Relaxed structures: R-3m Sb(0001) on F-43m GaP(110)

5 cells of Sb(0001) on 4 of GaP(110), with [10-10] along [1-10]; the film is strained by +2.5% and +0.4% in the plane and −2.0% along its normal. The learned potential PET-MAD placed the film on the substrate, for up to three pairs of terminations. DFT then relaxed up to 6 Å on each side of the interface, with the rest of the substrate held and the rest of the film rigid, and the same atoms of each slab alone.

The strained slab of R-3m Sb(0001) alone (Sb40), relaxed in r2SCAN+rVV10:
40
Lattice="-7.6854 0 0 -3.8427 -10.8689 0 0 0 25.92" pbc="T T F"
Sb -3.978 -9.281 6.613
Sb -7.821 -7.107 6.612
Sb -3.978 -4.933 6.612
Sb -7.821 -2.759 6.612
Sb -3.978 -0.586 6.613
Sb -6.54 -9.275 8.109
Sb -2.697 -7.102 8.109
Sb -6.54 -4.928 8.109
Sb -2.697 -2.754 8.109
Sb -6.54 -0.581 8.109
Sb -9.075 -9.279 10.375
Sb -5.233 -7.105 10.375
Sb -9.075 -4.931 10.375
Sb -5.233 -2.758 10.375
Sb -1.39 -0.584 10.375
Sb -3.95 -9.274 11.858
Sb -7.792 -7.101 11.858
Sb -3.95 -4.927 11.858
Sb -7.792 -2.753 11.858
Sb -3.95 -0.579 11.858
Sb -6.511 -9.274 14.075
Sb -2.669 -7.101 14.075
Sb -6.511 -4.927 14.075
Sb -2.669 -2.753 14.075
Sb -6.511 -0.579 14.075
Sb -9.062 -9.277 15.535
Sb -5.22 -7.103 15.535
Sb -9.062 -4.929 15.535
Sb -5.22 -2.756 15.535
Sb -1.377 -0.582 15.535
Sb -3.91 -9.272 17.827
Sb -7.752 -7.098 17.827
Sb -3.91 -4.925 17.827
Sb -7.752 -2.751 17.827
Sb -3.91 -0.577 17.827
Sb -6.455 -9.274 19.298
Sb -2.612 -7.1 19.298
Sb -6.455 -4.927 19.298
Sb -2.613 -2.753 19.298
Sb -6.455 -0.579 19.298
